Relaxed structures from a DFT study of these cases:
- bulk wurtzite AlN; stress-free
- bulk rock-salt NbN; stress-free
- a shorted capacitor of wurtzite AlN (0001) between Nb-ended NbN(111) electrodes; 8 cation planes thick, rock-salt NbN strained to fit the film, abrupt single-domain model

They can include metastable forms, forms that only their symmetry keeps from distorting, and reference structures, such as a clean host or a free molecule. Many lattices were held, and may come from another functional. Learned potentials proposed many of the starting structures, and made any amorphous part.

A periodic stack of film and electrode (8 Al, 11 N and 4 Nb atoms), relaxed in r2SCAN+rVV10 with its third lattice vector free:
23
Lattice="3.1007 0 0 -1.5503 2.6853 0 -0.0262 -0.0141 30.1474" pbc="T T T"
N 1.546 2.681 1.865
Al 1.546 0.891 2.445
N 1.549 0.891 4.346
Al -1.552 2.681 4.927
N -1.549 2.682 6.828
Al 1.551 0.891 7.408
N 1.552 0.891 9.308
Al 0.002 -0.005 9.889
N 0.004 -0.005 11.789
Al 1.554 0.89 12.369
N 1.555 0.89 14.27
Al 0.005 -0.005 14.849
N 0.002 -0.005 16.747
Al 1.552 0.89 17.354
Nb 0.001 -0.002 19.636
N -0.005 1.777 20.991
Nb 1.524 2.669 22.421
N 1.53 0.881 23.687
Nb -0.017 1.783 24.924
N 1.521 2.672 26.175
Nb 1.52 0.873 27.449
N 1.516 0.874 29.563
Al 1.516 2.664 30.107
